Relaxed structures from a DFT study of Cr on Mo's site beside a vacancy of Te in free-standing monolayer 2H-MoTe2

They can include metastable forms and reference structures, such as a clean host or a free molecule. Learned potentials proposed many of the starting structures, and made any amorphous part.

A slab (CrMo35Te71, charge -2, net moment 2 μB), relaxed in r2SCAN+rVV10:
107
Lattice="21.2375 0 0 -10.6187 18.3922 0 0 0 20" pbc="T T F"
Te 3.621 2.017 8.12
Te 17.661 2.013 8.12
Te -1.761 5.128 8.112
Te 1.782 5.143 8.1
Te 8.767 17.351 8.127
Te 7.124 2.035 8.185
Te 10.626 2.04 8.227
Te 14.126 2.03 8.17
Te 8.849 5.116 8.196
Te 12.396 5.113 8.198
Te -3.54 8.203 8.171
Te 3.54 8.219 8.162
Te 7.077 8.183 8.196
Te 10.621 8.185 8.232
Te 14.163 8.179 8.195
Te -5.306 11.247 8.229
Te -1.766 11.243 8.186
Te 1.757 11.247 8.186
Te 5.293 11.242 8.229
Te 8.846 11.256 8.197
Te 12.387 11.262 8.202
Te -7.065 14.312 8.174
Te -3.533 14.303 8.2
Te -0.004 14.299 8.221
Te 3.517 14.298 8.188
Te 7.033 14.279 8.168
Te -8.83 17.434 8.208
Te -5.272 17.365 8.224
Te -1.753 17.361 8.189
Te 1.757 17.358 8.187
Te 5.271 5.114 8.29
Te 15.97 5.089 8.289
Te 0.004 8.139 8.291
Te 10.607 14.363 8.27
Te 5.281 17.364 8.256
Mo 7.143 0.002 9.999
Mo 14.088 0.023 9.999
Mo 17.706 0.039 9.998
Mo 3.622 0.068 9.999
Te 0.033 1.97 9.999
Mo 15.889 2.933 9.999
Mo 5.36 2.97 10
Mo 8.85 3.079 9.999
Mo 12.413 3.073 9.999
Mo 2.224 3.337 10
Mo 19.054 3.296 10
Mo 0.008 5.982 10
Mo 10.622 6.112 9.999
Mo -3.429 6.22 10
Mo 7.113 6.162 9.999
Mo 14.135 6.155 9.999
Mo 3.429 6.254 10
Mo -1.826 9.232 9.999
Mo 1.832 9.24 9.999
Mo 5.297 9.178 9.999
Mo 8.826 9.224 9.999
Mo 12.416 9.221 9.999
Mo 15.935 9.176 9.999
Mo -0.004 12.239 9.999
Mo -7.087 12.293 9.998
Mo -3.506 12.271 9.999
Mo 3.495 12.278 9.999
Mo 7.079 12.274 9.998
Mo 10.61 12.255 9.998
Mo -5.306 15.294 9.999
Mo -1.776 15.336 9.999
Mo 1.778 15.332 9.999
Mo 5.284 15.263 9.998
Mo 8.704 15.336 9.998
Mo -8.751 15.353 9.998
Cr 10.506 17.77 9.998
Mo 0.005 18.357 9.999
Te 5.272 5.114 11.709
Te 15.969 5.089 11.71
Te 0.004 8.139 11.708
Te 10.607 14.363 11.726
Te 5.282 17.364 11.741
Te 7.124 2.034 11.814
Te 10.626 2.04 11.771
Te 14.126 2.03 11.828
Te 8.849 5.116 11.802
Te 12.396 5.113 11.8
Te -3.54 8.203 11.828
Te 3.54 8.219 11.837
Te 7.078 8.183 11.802
Te 10.621 8.186 11.766
Te 14.163 8.179 11.803
Te -5.307 11.247 11.768
Te -1.766 11.244 11.812
Te 1.757 11.248 11.812
Te 5.294 11.242 11.769
Te 8.846 11.256 11.8
Te 12.387 11.262 11.795
Te -7.065 14.312 11.823
Te -3.533 14.304 11.797
Te -0.003 14.299 11.777
Te 3.517 14.298 11.809
Te 7.033 14.279 11.829
Te -8.831 17.435 11.789
Te -5.272 17.364 11.774
Te -1.753 17.361 11.809
Te 1.757 17.358 11.81
Te 3.621 2.016 11.879
Te 17.661 2.012 11.879
Te -1.761 5.128 11.888
Te 1.781 5.143 11.9
Te 8.768 17.352 11.87

A slab (CrMo35Te71, charge -2, net moment 4 μB), relaxed in HSE06:
107
Lattice="21.0747 0 0 -10.5374 18.2512 0 0 0 20" pbc="T T F"
Te -1.755 5.133 8.098
Te 1.756 5.133 8.098
Te 3.558 1.979 8.165
Te 7.051 2.012 8.196
Te 10.537 2.023 8.231
Te 14.024 2.012 8.195
Te 17.518 1.978 8.166
Te 8.775 5.067 8.207
Te 12.3 5.067 8.207
Te 7.023 8.11 8.201
Te 10.537 8.112 8.24
Te 14.052 8.11 8.201
Te -3.513 8.159 8.171
Te 3.513 8.159 8.171
Te -5.253 11.145 8.235
Te 5.252 11.145 8.234
Te -1.746 11.163 8.188
Te 1.746 11.163 8.188
Te 8.777 11.159 8.209
Te 12.298 11.159 8.209
Te -6.973 14.156 8.172
Te -3.49 14.181 8.205
Te 0 14.185 8.226
Te 3.49 14.18 8.205
Te 6.973 14.155 8.172
Te -8.687 17.202 8.18
Te -5.205 17.2 8.21
Te -1.738 17.224 8.2
Te 1.738 17.224 8.2
Te 5.204 17.199 8.209
Te 8.686 17.201 8.179
Te 5.22 5.07 8.296
Te 15.856 5.07 8.297
Te 0 8.095 8.303
Te 10.537 14.23 8.28
Te 0 1.871 9.999
Mo 15.775 2.95 10
Mo 5.3 2.95 10
Mo 8.771 3.045 10
Mo 12.304 3.045 10
Mo 2.118 3.336 10
Mo 18.956 3.338 10
Mo 0 5.949 10
Mo 7.049 6.108 10
Mo 10.537 6.056 10
Mo 14.026 6.108 10
Mo -3.395 6.205 10
Mo 3.395 6.205 9.999
Mo 5.261 9.097 10
Mo 8.755 9.138 10
Mo 12.32 9.138 10
Mo 15.814 9.097 10
Mo -1.822 9.178 10
Mo 1.821 9.178 10
Mo 0 12.142 10
Mo 10.537 12.143 10
Mo -7.015 12.167 10
Mo -3.468 12.169 10
Mo 3.468 12.169 10
Mo 7.015 12.167 10
Mo -8.635 15.164 10
Mo -5.244 15.158 10
Mo -1.756 15.209 10
Mo 1.756 15.209 10
Mo 5.243 15.158 10
Mo 8.635 15.164 10
Cr 10.537 17.528 10
Mo -6.908 18.226 10
Mo -3.457 18.241 10
Mo 0 18.222 10
Mo 3.457 18.241 10
Mo 6.907 18.224 10
Te 5.22 5.07 11.703
Te 15.856 5.07 11.703
Te 0 8.095 11.696
Te 10.537 14.23 11.719
Te 3.558 1.979 11.835
Te 7.051 2.012 11.804
Te 10.537 2.023 11.769
Te 14.024 2.012 11.804
Te 17.517 1.978 11.835
Te 8.775 5.067 11.793
Te 12.3 5.067 11.793
Te 7.023 8.11 11.798
Te 10.537 8.112 11.76
Te 14.052 8.11 11.798
Te -3.513 8.159 11.828
Te 3.513 8.159 11.828
Te -5.253 11.145 11.765
Te 5.252 11.145 11.765
Te -1.746 11.163 11.811
Te 1.746 11.162 11.811
Te 8.777 11.159 11.79
Te 12.298 11.159 11.79
Te -6.973 14.156 11.827
Te -3.491 14.18 11.794
Te 0 14.185 11.774
Te 3.49 14.18 11.794
Te 6.973 14.155 11.827
Te -8.687 17.202 11.82
Te -5.204 17.2 11.79
Te -1.738 17.224 11.8
Te 1.738 17.224 11.8
Te 5.204 17.199 11.79
Te 8.686 17.202 11.82
Te -1.756 5.134 11.902
Te 1.756 5.134 11.901

A slab (CrMo35Te71, charge -2, net moment 6 μB), relaxed in HSE06:
107
Lattice="21.0747 0 0 -10.5374 18.2512 0 0 0 20" pbc="T T F"
Te -1.741 5.188 8.064
Te 1.754 5.157 8.104
Te 5.171 17.175 8.147
Te 3.543 1.98 8.181
Te 7.049 2.015 8.197
Te 10.543 2.025 8.219
Te 14.049 2.008 8.2
Te 17.585 1.961 8.233
Te 8.778 5.066 8.208
Te 12.31 5.061 8.214
Te 7.025 8.108 8.202
Te 10.539 8.106 8.226
Te 14.054 8.109 8.202
Te -3.518 8.168 8.18
Te 3.518 8.168 8.172
Te 5.251 11.145 8.219
Te -5.255 11.153 8.218
Te -1.75 11.17 8.189
Te 1.744 11.171 8.187
Te 8.776 11.154 8.213
Te 12.3 11.151 8.209
Te -6.985 14.162 8.185
Te -3.494 14.185 8.205
Te -0.005 14.189 8.213
Te 3.484 14.175 8.205
Te 6.973 14.157 8.185
Te 10.538 14.206 8.245
Te -8.674 17.197 8.162
Te -5.2 17.202 8.193
Te -1.739 17.227 8.199
Te 1.735 17.226 8.206
Te 8.688 17.197 8.207
Te 5.219 5.071 8.288
Te 15.862 5.071 8.271
Te 0.007 8.123 8.288
Te -0.008 1.878 9.998
Mo 5.298 2.96 9.998
Mo 8.782 3.041 9.997
Mo 12.308 3.028 9.997
Mo 15.786 2.984 9.998
Mo 2.096 3.357 10.001
Mo 19.015 3.452 10.001
Mo -0.005 5.998 10
Mo 7.044 6.102 9.997
Mo 10.541 6.062 9.997
Mo 14.053 6.102 9.997
Mo -3.411 6.197 9.999
Mo 3.407 6.213 9.999
Mo 5.265 9.111 9.997
Mo 8.766 9.127 9.996
Mo 12.311 9.125 9.996
Mo 15.806 9.121 9.997
Mo -1.809 9.183 9.998
Mo 1.82 9.188 9.998
Mo 10.542 12.149 9.995
Mo -7.008 12.158 9.996
Mo -3.482 12.169 9.996
Mo -0.003 12.156 9.997
Mo 3.476 12.162 9.996
Mo 7 12.157 9.996
Mo 8.682 15.13 9.996
Mo -8.685 15.154 9.996
Mo -5.242 15.176 9.996
Mo -1.752 15.208 9.996
Mo 1.746 15.202 9.996
Mo 5.225 15.179 9.996
Cr 10.575 17.532 9.998
Mo 6.821 18.119 9.997
Mo -6.894 18.2 9.998
Mo -3.464 18.239 9.997
Mo -0.005 18.236 9.997
Mo 3.482 18.224 9.997
Te 5.22 5.071 11.709
Te 15.861 5.071 11.725
Te 0.007 8.125 11.709
Te 10.538 14.206 11.747
Te 3.544 1.978 11.817
Te 7.05 2.014 11.798
Te 10.543 2.024 11.775
Te 14.048 2.007 11.795
Te 17.583 1.959 11.765
Te 8.778 5.066 11.787
Te 12.309 5.062 11.78
Te 7.025 8.109 11.791
Te 10.539 8.106 11.767
Te 14.053 8.11 11.792
Te -3.519 8.169 11.815
Te 3.519 8.169 11.824
Te 5.252 11.146 11.773
Te -5.256 11.153 11.774
Te -1.75 11.171 11.805
Te 1.744 11.172 11.807
Te 8.776 11.154 11.779
Te 12.3 11.151 11.782
Te -6.985 14.162 11.807
Te -3.494 14.185 11.788
Te -0.004 14.189 11.779
Te 3.484 14.175 11.788
Te 6.973 14.157 11.806
Te -8.673 17.195 11.833
Te -5.199 17.2 11.801
Te -1.739 17.226 11.794
Te 1.735 17.226 11.788
Te 5.17 17.174 11.846
Te 8.687 17.196 11.787
Te -1.743 5.191 11.936
Te 1.755 5.159 11.896

A slab (CrMo35Te71, charge -2, net moment 6 μB), relaxed in HSE06:
107
Lattice="21.0747 0 0 -10.5374 18.2512 0 0 0 20" pbc="T T F"
Te 3.702 1.966 8.059
Te 17.487 1.986 8.145
Te -1.801 5.168 8.12
Te 7.114 2.006 8.205
Te 10.561 2.015 8.217
Te 14.022 2.015 8.206
Te 1.688 5.026 8.233
Te 5.271 5.053 8.244
Te 8.79 5.077 8.214
Te 12.288 5.079 8.214
Te -0.02 8.132 8.213
Te 3.499 8.083 8.206
Te 7.02 8.117 8.214
Te 10.533 8.135 8.227
Te 14.037 8.134 8.21
Te -3.537 8.169 8.197
Te 1.748 11.129 8.211
Te 5.251 11.129 8.217
Te -5.268 11.174 8.222
Te -1.754 11.161 8.2
Te 8.777 11.179 8.216
Te 12.289 11.19 8.215
Te -6.972 14.187 8.165
Te -3.479 14.181 8.207
Te 0.008 14.173 8.214
Te 3.49 14.162 8.211
Te 6.968 14.157 8.175
Te -5.187 17.204 8.23
Te -1.713 17.211 8.197
Te 1.747 17.212 8.204
Te 5.201 17.197 8.205
Te 8.666 17.224 8.177
Te -8.678 17.287 8.213
Te 15.801 5.077 8.256
Te 10.549 14.283 8.288
Mo 3.68 0.094 10
Te -0.013 1.924 9.999
Mo 5.363 2.988 10
Mo 8.826 3.045 10.001
Mo 12.294 3.044 10.001
Mo 15.764 2.996 10
Mo 2.31 3.055 10
Mo 18.89 3.326 10
Mo -0.107 6.124 10
Mo 3.482 6.082 10
Mo 7.039 6.093 10.001
Mo 10.537 6.093 10.001
Mo 14.023 6.112 10.001
Mo -3.504 6.179 10
Mo -5.283 9.148 10.001
Mo 1.752 9.108 10.001
Mo 5.248 9.105 10.001
Mo 8.765 9.149 10.001
Mo -1.778 9.16 10.001
Mo 12.297 9.158 10.001
Mo -0.002 12.147 10.001
Mo 3.491 12.141 10.001
Mo -7.017 12.199 10
Mo -3.485 12.169 10.001
Mo 6.995 12.162 10
Mo 10.535 12.184 10
Mo -5.235 15.15 10
Mo -8.607 15.219 9.999
Mo -1.732 15.199 10.001
Mo 1.751 15.191 10.001
Mo 5.238 15.159 10
Mo 8.622 15.187 9.999
Cr 10.507 17.561 9.999
Mo -3.42 18.225 10.001
Mo 0.014 18.223 10.001
Mo 3.466 18.233 10
Mo 6.883 18.247 10
Te 15.801 5.077 11.745
Te 10.549 14.283 11.711
Te 7.113 2.006 11.796
Te 10.561 2.015 11.785
Te 14.023 2.015 11.795
Te 1.688 5.026 11.768
Te 5.271 5.052 11.757
Te 8.79 5.078 11.788
Te 12.288 5.079 11.788
Te -0.02 8.132 11.788
Te 3.499 8.083 11.795
Te 7.02 8.117 11.787
Te 10.533 8.135 11.775
Te 14.036 8.134 11.791
Te -3.537 8.169 11.805
Te 1.749 11.129 11.79
Te 5.251 11.129 11.784
Te -5.268 11.174 11.779
Te -1.754 11.161 11.802
Te 8.777 11.18 11.785
Te 12.289 11.19 11.786
Te -6.973 14.187 11.835
Te -3.479 14.181 11.794
Te 0.008 14.173 11.788
Te 3.491 14.163 11.79
Te 6.969 14.158 11.825
Te -5.187 17.204 11.77
Te -1.713 17.211 11.805
Te 1.747 17.212 11.798
Te 5.201 17.197 11.795
Te 8.666 17.225 11.822
Te -8.679 17.287 11.786
Te 3.702 1.966 11.941
Te 17.487 1.986 11.856
Te -1.801 5.168 11.881

A slab (CrMo35Te71, charge -2, net moment 2 μB), relaxed in HSE06:
107
Lattice="21.0747 0 0 -10.5374 18.2512 0 0 0 20" pbc="T T F"
Te -1.759 5.105 8.104
Te 1.76 5.103 8.106
Te 3.579 1.987 8.151
Te 7.063 2.011 8.196
Te 10.537 2.021 8.231
Te 14.011 2.011 8.195
Te 17.495 1.986 8.151
Te 8.779 5.072 8.202
Te 12.297 5.072 8.202
Te -3.512 8.15 8.17
Te 3.512 8.149 8.171
Te 7.025 8.115 8.199
Te 10.538 8.119 8.236
Te 14.05 8.115 8.199
Te -5.252 11.144 8.232
Te 5.252 11.144 8.232
Te -1.745 11.153 8.188
Te 1.745 11.152 8.188
Te 8.778 11.167 8.208
Te 12.298 11.167 8.208
Te -6.975 14.165 8.175
Te -3.489 14.177 8.206
Te 0 14.176 8.224
Te 3.489 14.177 8.206
Te 6.974 14.165 8.175
Te -8.671 17.233 8.191
Te -5.186 17.204 8.21
Te -1.729 17.216 8.192
Te 1.729 17.216 8.192
Te 5.185 17.203 8.209
Te 8.67 17.232 8.192
Te 5.227 5.071 8.296
Te 15.849 5.07 8.297
Te 0 8.071 8.306
Te 10.537 14.241 8.271
Mo 3.663 0.007 10
Mo 17.411 0.004 10
Te -0.001 1.833 10.01
Mo 5.309 2.949 9.998
Mo 15.766 2.948 9.998
Mo 8.776 3.051 9.997
Mo 12.299 3.051 9.997
Mo 2.126 3.294 10
Mo 18.946 3.298 10
Mo 0 5.918 10
Mo 7.056 6.113 9.997
Mo 10.538 6.063 9.997
Mo 14.019 6.113 9.997
Mo -3.394 6.195 9.998
Mo 3.395 6.194 9.998
Mo 5.26 9.095 9.998
Mo 8.757 9.145 9.997
Mo 12.318 9.145 9.997
Mo 15.815 9.096 9.998
Mo -1.82 9.166 9.999
Mo 1.82 9.166 9.999
Mo 0 12.133 9.999
Mo -7.012 12.17 9.998
Mo -3.467 12.163 9.998
Mo 3.467 12.163 9.998
Mo 7.012 12.17 9.998
Mo 10.538 12.158 9.998
Mo -8.646 15.172 9.999
Mo -5.241 15.162 9.999
Mo -1.753 15.206 9.998
Mo 1.753 15.206 9.998
Mo 5.241 15.162 9.999
Mo 8.646 15.171 9.999
Cr 10.538 17.455 10.005
Mo -3.433 18.236 9.998
Mo 0 18.213 9.998
Mo 3.433 18.236 9.998
Te 5.228 5.071 11.699
Te 15.848 5.07 11.698
Te 0 8.073 11.692
Te 10.537 14.239 11.727
Te 3.583 1.988 11.849
Te 7.064 2.012 11.8
Te 10.537 2.021 11.764
Te 14.011 2.011 11.801
Te 17.492 1.986 11.848
Te 8.779 5.072 11.792
Te 12.296 5.072 11.792
Te 3.513 8.15 11.826
Te 7.026 8.115 11.796
Te 10.538 8.118 11.758
Te 14.049 8.114 11.796
Te -3.513 8.15 11.826
Te -5.252 11.144 11.764
Te 5.252 11.143 11.764
Te -1.745 11.153 11.809
Te 1.745 11.153 11.809
Te 8.778 11.166 11.787
Te 12.297 11.166 11.788
Te -6.975 14.164 11.822
Te -3.489 14.177 11.791
Te 0 14.177 11.772
Te 3.489 14.177 11.791
Te 6.974 14.164 11.822
Te -8.667 17.23 11.812
Te -5.184 17.203 11.789
Te -1.729 17.216 11.804
Te 1.728 17.216 11.804
Te 5.183 17.202 11.789
Te 8.667 17.229 11.811
Te -1.761 5.108 11.896
Te 1.762 5.106 11.894

A slab (CrMo35Te71, charge +2, net moment 2 μB), relaxed in HSE06:
107
Lattice="21.0747 0 0 -10.5374 18.2512 0 0 0 20" pbc="T T F"
Te -1.784 5.132 8.147
Te 1.784 5.133 8.146
Te -8.67 17.159 8.128
Te 8.67 17.16 8.126
Te 3.545 2.024 8.198
Te 7.039 2.036 8.234
Te 14.035 2.037 8.234
Te 17.53 2.026 8.197
Te 7.026 8.115 8.246
Te 14.049 8.116 8.245
Te -6.99 14.16 8.225
Te 6.989 14.161 8.224
Te 10.537 14.187 8.207
Te -5.21 17.219 8.212
Te -1.742 17.237 8.247
Te 1.741 17.237 8.247
Te 5.21 17.221 8.213
Te 10.537 2.039 8.256
Te 5.266 5.087 8.272
Te 8.781 5.079 8.259
Te 12.294 5.079 8.259
Te 15.808 5.087 8.273
Te -3.524 8.127 8.26
Te 0 8.107 8.293
Te 3.525 8.126 8.261
Te 10.538 8.114 8.279
Te -5.259 11.144 8.268
Te 5.259 11.144 8.268
Te -1.75 11.152 8.253
Te 1.75 11.152 8.253
Te 8.776 11.152 8.265
Te 12.298 11.152 8.266
Te -3.499 14.183 8.257
Te 0 14.189 8.26
Te 3.498 14.183 8.257
Te 0 1.99 8.495
Mo -1.839 3.211 9.948
Mo 1.839 3.213 9.948
Cr 10.536 17.859 9.852
Mo 7.034 0.009 10.029
Mo 10.537 0.009 10.042
Mo 14.039 0.009 10.029
Mo 5.278 3.033 10.026
Mo 8.772 3.046 10.044
Mo 12.302 3.047 10.044
Mo 15.797 3.031 10.026
Mo -0.001 5.992 10.023
Mo -3.46 6.09 10.046
Mo 3.461 6.089 10.046
Mo -7.015 12.173 10.048
Mo 7.016 12.174 10.048
Mo 10.536 12.203 10.038
Mo -5.268 15.215 10.029
Mo -1.755 15.214 10.045
Mo 1.754 15.214 10.045
Mo 5.268 15.215 10.029
Mo 8.762 15.163 9.997
Mo 12.312 15.162 9.998
Mo -6.966 18.235 9.983
Mo 6.968 18.238 9.983
Mo 7.032 6.11 10.052
Mo 10.538 6.076 10.055
Mo 14.041 6.11 10.052
Mo -1.781 9.136 10.053
Mo 1.78 9.136 10.053
Mo 5.289 9.113 10.058
Mo 8.756 9.125 10.056
Mo 12.318 9.125 10.056
Mo 15.787 9.113 10.057
Mo -3.498 12.157 10.053
Mo 0 12.158 10.054
Mo 3.497 12.157 10.053
Te 3.469 2.029 11.775
Te 7.019 2.029 11.832
Te 10.537 2.036 11.832
Te 14.055 2.029 11.832
Te 17.605 2.029 11.776
Te 5.255 5.067 11.809
Te 8.777 5.068 11.843
Te 12.298 5.069 11.844
Te 15.819 5.068 11.808
Te -3.516 8.111 11.845
Te 0 8.075 11.796
Te 3.517 8.11 11.844
Te 10.538 8.113 11.835
Te -5.265 11.154 11.84
Te 5.265 11.155 11.84
Te 8.784 11.168 11.832
Te 12.29 11.169 11.832
Te -7.021 14.205 11.829
Te -3.513 14.2 11.829
Te 0 14.199 11.836
Te 3.513 14.2 11.829
Te 7.021 14.206 11.829
Te 10.536 14.234 11.817
Te -5.251 17.245 11.817
Te -1.755 17.246 11.831
Te 1.754 17.246 11.831
Te 5.251 17.246 11.815
Te -8.772 17.272 11.752
Te 8.773 17.272 11.752
Te -1.737 5.057 11.874
Te 1.736 5.057 11.874
Te 7.026 8.111 11.868
Te 14.049 8.112 11.867
Te -1.751 11.151 11.854
Te 1.751 11.151 11.854

A slab (CrMo35Te71, charge +2, net moment 2 μB), relaxed in HSE06:
107
Lattice="21.0747 0 0 -10.5374 18.2512 0 0 0 20" pbc="T T F"
Te -8.707 17.178 8.12
Te 8.705 17.179 8.121
Te 3.536 2.054 8.198
Te 17.537 2.056 8.198
Te -1.791 5.126 8.169
Te 1.789 5.127 8.168
Te 10.536 14.166 8.236
Te 7.039 2.048 8.251
Te 10.536 2.042 8.278
Te 14.034 2.048 8.251
Te 5.265 5.088 8.293
Te 8.781 5.085 8.277
Te 12.29 5.085 8.277
Te 15.807 5.088 8.294
Te -3.526 8.13 8.267
Te -0.001 8.1 8.311
Te 3.523 8.13 8.267
Te 7.03 8.121 8.276
Te 10.536 8.113 8.283
Te 14.041 8.121 8.276
Te -5.264 11.148 8.282
Te 5.261 11.148 8.282
Te 8.778 11.142 8.272
Te 12.294 11.142 8.272
Te -1.757 11.157 8.271
Te 1.755 11.157 8.271
Te -7.009 14.165 8.254
Te -3.504 14.192 8.263
Te -0.001 14.195 8.28
Te 3.502 14.193 8.263
Te 7.006 14.165 8.253
Te -5.241 17.241 8.253
Te -1.75 17.244 8.264
Te 1.748 17.245 8.264
Te 5.24 17.242 8.254
Te -0.001 2.005 8.499
Cr 10.538 17.895 9.852
Mo 3.495 0.031 9.995
Mo 7.031 0.029 10.046
Mo 14.041 0.031 10.046
Mo 17.579 0.034 9.995
Mo 5.264 3.023 10.046
Mo 15.809 3.022 10.047
Mo -1.84 3.192 9.968
Mo 1.838 3.193 9.967
Mo -0.002 5.965 10.032
Mo -5.269 15.209 10.044
Mo 5.266 15.209 10.043
Mo 8.787 15.209 10.013
Mo 12.285 15.209 10.013
Mo 10.536 0.006 10.059
Mo 8.771 3.055 10.063
Mo 12.301 3.055 10.064
Mo -3.461 6.097 10.062
Mo 3.459 6.097 10.061
Mo 7.029 6.103 10.069
Mo 10.536 6.087 10.073
Mo 14.043 6.103 10.07
Mo -1.786 9.133 10.065
Mo 1.783 9.133 10.065
Mo 5.272 9.116 10.072
Mo 8.783 9.128 10.073
Mo 12.289 9.128 10.073
Mo 15.8 9.116 10.073
Mo -3.507 12.175 10.066
Mo -0.001 12.158 10.066
Mo 3.505 12.176 10.066
Mo 7.026 12.158 10.063
Mo 10.536 12.168 10.055
Mo 14.047 12.158 10.064
Mo -1.764 15.22 10.059
Mo 1.762 15.22 10.059
Te 3.457 2.046 11.807
Te 10.536 2.037 11.848
Te 17.616 2.047 11.809
Te 5.253 5.071 11.824
Te 15.818 5.071 11.824
Te -0.001 8.065 11.801
Te -7.039 14.209 11.83
Te -0.001 14.202 11.844
Te 7.036 14.209 11.83
Te 10.536 14.214 11.821
Te -1.763 17.25 11.847
Te -8.815 17.299 11.779
Te -5.285 17.264 11.804
Te 1.761 17.25 11.847
Te 5.283 17.265 11.803
Te 8.814 17.299 11.778
Te 7.018 2.038 11.853
Te 14.053 2.038 11.854
Te -1.74 5.057 11.88
Te 1.737 5.057 11.88
Te 8.777 5.076 11.862
Te 12.294 5.076 11.863
Te -3.515 8.117 11.866
Te 3.513 8.116 11.866
Te 7.028 8.119 11.87
Te 10.536 8.113 11.866
Te 14.043 8.119 11.871
Te -5.268 11.158 11.855
Te -1.757 11.156 11.862
Te 1.755 11.156 11.862
Te 5.265 11.158 11.855
Te 8.784 11.159 11.859
Te 12.288 11.159 11.859
Te -3.519 14.208 11.851
Te 3.517 14.209 11.851

A slab (CrMo35Te71, charge +1, net moment 5 μB), relaxed in HSE06:
107
Lattice="21.0747 0 0 -10.5374 18.2512 0 0 0 20" pbc="T T F"
Te 3.553 2 8.133
Te 17.464 1.997 8.127
Te -1.767 5.112 8.095
Te 1.754 5.083 8.103
Te -8.676 17.199 8.14
Te 7.049 2.027 8.216
Te 10.527 2.026 8.227
Te 13.995 2.019 8.202
Te 8.784 5.079 8.225
Te 12.284 5.079 8.22
Te -3.523 8.146 8.186
Te 3.527 8.115 8.216
Te 7.036 8.117 8.22
Te 10.538 8.12 8.236
Te 14.04 8.123 8.212
Te -5.257 11.147 8.233
Te 1.759 11.143 8.21
Te 5.271 11.148 8.234
Te -1.746 11.153 8.207
Te 8.784 11.159 8.236
Te 12.296 11.154 8.226
Te -6.987 14.156 8.206
Te -3.493 14.181 8.215
Te 0.004 14.181 8.231
Te 3.512 14.182 8.23
Te 7.023 14.188 8.214
Te -1.746 17.226 8.215
Te 1.735 17.225 8.215
Te 5.215 17.218 8.209
Te 8.739 17.278 8.226
Te 5.263 5.067 8.261
Te 15.817 5.083 8.274
Te -0.004 8.072 8.283
Te 10.555 14.209 8.254
Te -5.232 17.222 8.254
Mo 3.535 0.041 10.012
Mo 7.064 0.01 10.015
Mo 17.44 0.051 10.004
Te -0.044 1.958 9.999
Mo 5.271 2.993 10.013
Mo 8.778 3.049 10.016
Mo 12.278 3.046 10.011
Mo 15.754 2.981 10.001
Mo 2.148 3.281 10.005
Mo 18.86 3.324 9.995
Mo 0.01 5.93 10
Mo 3.443 6.081 10.01
Mo 7.031 6.098 10.019
Mo 10.535 6.085 10.018
Mo 14.026 6.112 10.009
Mo -3.425 6.159 9.999
Mo -1.806 9.142 10.005
Mo 1.793 9.129 10.009
Mo 5.283 9.111 10.018
Mo 8.777 9.127 10.023
Mo 12.301 9.134 10.019
Mo 15.806 9.109 10.009
Mo 0.007 12.141 10.011
Mo -7.015 12.156 10.017
Mo -3.484 12.165 10.012
Mo 3.501 12.151 10.016
Mo 7.019 12.172 10.021
Mo 10.549 12.165 10.022
Mo -8.694 15.19 10.016
Mo -5.251 15.166 10.015
Mo -1.757 15.205 10.014
Mo 1.756 15.206 10.013
Mo 5.273 15.205 10.014
Mo 8.749 15.197 10.015
Cr 10.659 17.628 10.009
Mo -0.008 18.241 10.013
Mo 3.474 18.248 10.008
Te 15.825 5.081 11.731
Te -0.008 8.066 11.725
Te 7.046 2.027 11.813
Te 10.531 2.026 11.8
Te 14.003 2.021 11.812
Te 5.256 5.065 11.766
Te 8.784 5.077 11.811
Te 12.291 5.076 11.805
Te -3.519 8.139 11.823
Te 3.52 8.111 11.809
Te 7.032 8.115 11.82
Te 10.542 8.117 11.804
Te 14.047 8.118 11.813
Te -5.252 11.143 11.793
Te -1.745 11.147 11.812
Te 1.756 11.139 11.814
Te 5.267 11.148 11.803
Te 8.783 11.16 11.808
Te 12.3 11.153 11.814
Te -6.986 14.158 11.827
Te -3.492 14.179 11.812
Te 0.004 14.179 11.794
Te 3.511 14.184 11.798
Te 7.021 14.194 11.82
Te 10.555 14.214 11.782
Te -5.234 17.224 11.774
Te -1.745 17.226 11.813
Te 1.739 17.227 11.808
Te 5.219 17.226 11.808
Te 8.737 17.287 11.791
Te 3.546 2.003 11.886
Te 17.468 2.002 11.873
Te -1.767 5.108 11.901
Te 1.745 5.082 11.905
Te -8.678 17.204 11.883
